Relaxed point defects in Ti2Ge3Si (Pmma)

Each is one defect in a periodic cell, named by the atoms that it adds and removes. Nearby atoms may have rearranged, and its site needn't be the most stable one. Unless it was free, the lattice is the bulk crystal's, which may come from another functional.

Cd in place of one Ti atom (CdGe48Si16Ti31), relaxed in r2SCAN:
96
Lattice="7.2783 -7.2206 0 14.5567 0 0 29.1133 0 14.2516" pbc="T T T"
Ge 10.016 -5.414 0.903
Ge 13.647 -5.414 0.897
Ge 17.291 -5.414 0.897
Ge 20.922 -5.414 0.903
Ge 6.371 -1.801 0.889
Ge 10.011 -1.801 0.889
Ge 13.649 -1.806 0.889
Ge 17.289 -1.806 0.889
Ti 15.469 -7.216 1.528
Ti 8.191 -3.608 1.529
Ti 11.83 -3.607 1.531
Ti 15.469 -3.612 1.528
Ti 19.108 -3.607 1.531
Ti 4.551 0 1.531
Ti 11.83 0 1.531
Ti 15.469 0 1.529
Si 11.83 -1.804 3.548
Si 15.469 -1.811 3.549
Si 19.108 -1.804 3.548
Si 22.747 -1.796 3.549
Ge 17.29 -7.217 3.557
Ge 28.204 -7.217 3.557
Si 15.469 -5.414 3.553
Si 19.12 -5.414 3.56
Si 22.747 -5.414 3.554
Si 26.375 -5.414 3.56
Ge 13.647 -3.611 3.557
Ge 17.291 -3.611 3.557
Ge 20.93 -3.603 3.555
Ge 24.565 -3.603 3.554
Ge 13.651 -0.004 3.554
Ge 17.287 -0.004 3.554
Ti 17.278 -5.414 5.583
Ti 20.911 -5.414 5.569
Ti 24.583 -5.414 5.569
Ti 28.216 -5.414 5.583
Ti 13.653 -1.815 5.569
Ti 17.284 -1.815 5.568
Ti 20.932 -1.793 5.568
Ti 24.563 -1.793 5.568
Ge 19.096 -3.603 6.216
Ge 22.748 -3.585 6.195
Ge 26.399 -3.603 6.217
Ge 30.026 -3.607 6.246
Ge 15.469 -0.023 6.195
Ge 19.12 -0.004 6.216
Ge 22.747 -0.001 6.246
Ge 26.374 -0.004 6.215
Ge 28.201 -7.212 8.008
Ge 31.85 -7.212 8.008
Ge 28.201 -3.616 8.009
Ge 31.85 -3.616 8.009
Ge 20.892 -3.539 7.96
Ge 24.601 -3.541 7.962
Ge 17.323 -0.066 7.961
Ge 28.171 -0.068 7.959
Cd 37.3 -5.414 8.624
Ti 26.36 -5.414 8.671
Ti 30.026 -5.414 8.673
Ti 33.692 -5.414 8.671
Ti 22.748 -1.796 8.679
Ti 26.386 -1.804 8.663
Ti 30.026 -1.811 8.679
Ti 33.665 -1.803 8.663
Ge 30.026 -7.215 10.703
Si 28.198 -5.414 10.706
Si 31.854 -5.414 10.706
Ge 26.393 -3.6 10.698
Ge 30.026 -3.613 10.703
Ge 33.659 -3.6 10.698
Si 24.569 -1.792 10.713
Si 28.204 -1.816 10.713
Si 31.847 -1.816 10.713
Si 35.483 -1.791 10.713
Ge 26.38 -0.008 10.698
Ge 33.672 -0.007 10.698
Si 35.436 -5.414 10.768
Si 39.172 -5.414 10.766
Ge 37.304 -3.566 10.758
Ge 30.026 -0.041 10.758
Ti 35.484 -7.219 12.736
Ti 39.125 -7.219 12.736
Ti 42.763 -7.216 12.735
Ti 46.403 -7.216 12.734
Ti 31.846 -3.612 12.734
Ti 35.484 -3.609 12.736
Ti 39.125 -3.609 12.736
Ti 42.763 -3.612 12.734
Ge 33.664 -5.414 13.372
Ge 37.304 -5.414 13.402
Ge 40.944 -5.414 13.372
Ge 44.583 -5.414 13.38
Ge 30.026 -1.809 13.366
Ge 33.665 -1.803 13.367
Ge 37.304 -1.798 13.366
Ge 40.943 -1.804 13.367

Cd in place of one Ge atom (CdGe47Si16Ti32), relaxed in r2SCAN:
96
Lattice="7.2783 -7.2206 0 14.5567 0 0 29.1133 0 14.2516" pbc="T T T"
Ge 9.999 -5.411 0.87
Ge 13.651 -5.413 0.902
Ge 17.287 -5.413 0.902
Ge 20.939 -5.411 0.87
Ge 6.373 -1.805 0.902
Ge 10.009 -1.804 0.902
Ge 13.661 -1.806 0.869
Ge 17.277 -1.806 0.868
Ti 11.828 -7.219 1.527
Ti 15.469 -7.219 1.537
Ti 19.11 -7.219 1.526
Ti 22.747 -7.219 1.531
Ti 8.191 -3.602 1.543
Ti 11.83 -3.609 1.533
Ti 15.469 -3.615 1.543
Ti 19.108 -3.609 1.533
Ge 17.291 -7.219 3.564
Ge 20.929 -7.219 3.56
Ge 24.565 -7.219 3.56
Ge 28.203 -7.219 3.564
Si 15.469 -5.414 3.561
Si 19.111 -5.416 3.558
Si 22.747 -5.413 3.563
Si 26.383 -5.415 3.558
Ge 13.648 -3.607 3.566
Ge 17.29 -3.607 3.566
Ge 20.926 -3.61 3.566
Ge 24.569 -3.61 3.566
Si 11.833 -1.802 3.558
Si 15.469 -1.804 3.563
Si 19.105 -1.802 3.558
Si 22.747 -1.803 3.561
Ti 17.292 -5.42 5.589
Ti 20.925 -5.415 5.591
Ti 24.568 -5.415 5.591
Ti 28.202 -5.42 5.589
Ti 13.647 -1.802 5.591
Ti 17.29 -1.802 5.591
Ti 20.924 -1.797 5.589
Ti 24.57 -1.797 5.589
Ge 30.025 -7.219 6.239
Ge 19.108 -3.608 6.223
Ge 22.747 -3.605 6.246
Ge 26.386 -3.609 6.223
Ge 30.025 -3.612 6.246
Ge 22.747 -7.219 6.258
Ge 26.373 -7.219 6.259
Ge 33.679 -7.219 6.261
Ge 28.206 -7.219 8.012
Ge 31.845 -7.219 8.012
Ge 20.914 -3.592 8.006
Ge 24.581 -3.592 8.006
Ge 28.192 -3.625 8.005
Ge 31.859 -3.625 8.005
Ge 24.54 -7.219 8.068
Ge 35.512 -7.219 8.07
Ti 37.304 -5.337 8.585
Ti 30.026 -1.88 8.585
Ti 26.391 -5.417 8.657
Ti 30.026 -5.421 8.655
Ti 33.661 -5.417 8.656
Ti 22.748 -1.797 8.655
Ti 26.383 -1.801 8.656
Ti 33.67 -1.8 8.657
Ge 30.026 -7.219 10.689
Ge 33.657 -7.22 10.695
Cd 37.304 -7.219 10.694
Ge 40.951 -7.22 10.695
Si 28.211 -5.417 10.695
Si 31.841 -5.416 10.695
Si 35.459 -5.393 10.695
Si 39.149 -5.393 10.695
Ge 26.387 -3.609 10.688
Ge 30.025 -3.608 10.676
Ge 33.665 -3.609 10.688
Ge 37.304 -3.61 10.676
Si 24.562 -1.802 10.695
Si 28.18 -1.826 10.695
Si 31.871 -1.825 10.695
Si 35.49 -1.801 10.695
Ti 42.77 -7.219 12.727
Ti 46.396 -7.219 12.727
Ti 31.842 -3.611 12.724
Ti 35.489 -3.607 12.724
Ti 39.12 -3.608 12.724
Ti 42.767 -3.611 12.724
Ti 35.397 -7.219 12.795
Ti 39.212 -7.219 12.796
Ge 37.304 -5.459 13.305
Ge 30.026 -1.759 13.302
Ge 33.647 -5.398 13.376
Ge 40.962 -5.398 13.375
Ge 44.583 -5.409 13.372
Ge 33.683 -1.82 13.375
Ge 37.304 -1.809 13.372
Ge 40.925 -1.82 13.375

Cd in place of one Si atom (CdGe48Si15Ti32), relaxed in r2SCAN:
96
Lattice="7.2783 -7.2206 0 14.5567 0 0 29.1133 0 14.2516" pbc="T T T"
Ge 9.979 -5.415 0.93
Ge 13.647 -5.415 0.886
Ge 17.286 -5.415 0.886
Ge 20.954 -5.415 0.93
Ge 6.352 -1.784 0.874
Ge 10.024 -1.784 0.874
Ge 13.631 -1.826 0.874
Ge 17.302 -1.826 0.874
Ti 8.188 -3.518 1.449
Ti 15.466 -0.093 1.449
Ti 11.831 -7.216 1.53
Ti 15.466 -7.213 1.531
Ti 19.102 -7.216 1.53
Ti 11.831 -3.615 1.53
Ti 15.466 -3.618 1.531
Ti 19.102 -3.615 1.53
Si 15.466 -1.799 3.546
Si 22.745 -1.811 3.546
Ge 17.28 -7.218 3.569
Ge 28.209 -7.218 3.569
Si 15.466 -5.415 3.563
Si 19.104 -5.415 3.571
Cd 22.745 -5.415 3.57
Si 26.386 -5.415 3.571
Ge 13.653 -3.613 3.569
Ge 17.28 -3.613 3.569
Ge 20.879 -3.569 3.568
Ge 24.61 -3.569 3.568
Si 11.827 -1.805 3.563
Si 19.106 -1.805 3.563
Ge 13.601 -0.042 3.568
Ge 17.332 -0.042 3.568
Ti 17.279 -5.415 5.604
Ti 28.211 -5.415 5.604
Ti 13.652 -1.806 5.604
Ti 17.281 -1.806 5.604
Ti 20.93 -1.804 5.604
Ti 24.559 -1.804 5.604
Ti 20.822 -5.415 5.682
Ti 24.668 -5.415 5.682
Ge 22.745 -7.172 6.19
Ge 22.745 -3.659 6.19
Ge 30.023 -3.605 6.247
Ge 22.745 -0.005 6.247
Ge 19.084 -3.592 6.253
Ge 26.406 -3.592 6.253
Ge 19.127 -0.019 6.253
Ge 26.362 -0.019 6.253
Ge 20.934 -3.608 7.999
Ge 24.556 -3.608 7.999
Ge 28.206 -3.609 8.03
Ge 31.84 -3.609 8.03
Ge 17.277 -0.002 7.999
Ge 20.928 -0.002 8.03
Ge 24.562 -0.002 8.03
Ge 28.212 -0.002 7.999
Ti 26.384 -5.415 8.65
Ti 30.023 -5.415 8.658
Ti 33.662 -5.415 8.65
Ti 37.301 -5.415 8.653
Ti 22.745 -1.801 8.666
Ti 26.384 -1.805 8.656
Ti 30.023 -1.81 8.666
Ti 33.662 -1.805 8.656
Ge 30.023 -7.219 10.687
Ge 33.665 -7.219 10.682
Ge 40.938 -7.219 10.682
Si 28.2 -5.415 10.687
Si 31.846 -5.415 10.687
Si 35.482 -5.415 10.684
Si 39.121 -5.415 10.684
Ge 26.381 -3.612 10.682
Ge 30.023 -3.612 10.687
Ge 33.665 -3.612 10.682
Ge 37.301 -3.61 10.686
Si 24.565 -1.806 10.689
Si 28.203 -1.804 10.689
Si 31.844 -1.804 10.689
Si 35.481 -1.806 10.689
Ge 30.023 0 10.686
Ti 42.757 -7.214 12.709
Ti 46.403 -7.214 12.709
Ti 31.846 -3.617 12.709
Ti 35.48 -3.611 12.711
Ti 39.123 -3.611 12.711
Ti 42.757 -3.617 12.709
Ti 28.201 0 12.711
Ti 31.845 0 12.711
Ge 33.662 -1.805 13.342
Ge 40.941 -1.805 13.342
Ge 33.675 -5.415 13.384
Ge 37.301 -5.415 13.374
Ge 40.928 -5.415 13.384
Ge 44.58 -5.415 13.365
Ge 30.023 -1.811 13.367
Ge 37.301 -1.8 13.367
